Relaxed crystal structures

NbCoAl (Cmcm), relaxed in PBEsol:
{"group": "Cmcm", "cell": {"a": 4.915, "b": 8.388, "c": 7.938}, "sites": [["Nb", "8f", 0, 0.3373, 0.0624], ["Al", "4a", 0, 0, 0], ["Al", "4c", 0, 0.8166, 0.25], ["Co", "8g", 0.2517, 0.0771, 0.25]]}

NbCoB3 (Cmcm), relaxed in PBEsol:
{"group": "Cmcm", "cell": {"a": 3.163, "b": 17.724, "c": 3.051}, "sites": [["Nb", "4c", 0, 0.0769, 0.25], ["Co", "4c", 0, 0.7947, 0.25], ["B", "4c", 0, 0.37, 0.25], ["B", "4c", 0, 0.4743, 0.25], ["B", "4c", 0, 0.6826, 0.25]]}
